Relaxed point defects in InSbNi6 (Fm-3m)

Each is one defect in a periodic cell, named by the atoms that it adds and removes. Nearby atoms may have rearranged, and its site needn't be the most stable one. Unless it was free, the lattice is the bulk crystal's, which may come from another functional.

One interstitial H atom (HInNi6Sb), relaxed in r2SCAN with the lattice free:
9
Lattice="3.7081 0 -3.7081 -3.7081 -3.7081 0 0 3.7081 -3.7081" pbc="T T T"
Ni 1.814 1.812 -7.368
In 3.668 3.666 -7.352
Ni 1.814 -0.058 -5.498
Ni -0.056 1.812 -5.498
H 1.814 1.812 -5.498
Ni 3.685 1.812 -5.498
Ni 1.814 3.682 -5.498
Sb -0.04 -0.042 -3.644
Ni 1.814 1.812 -3.627
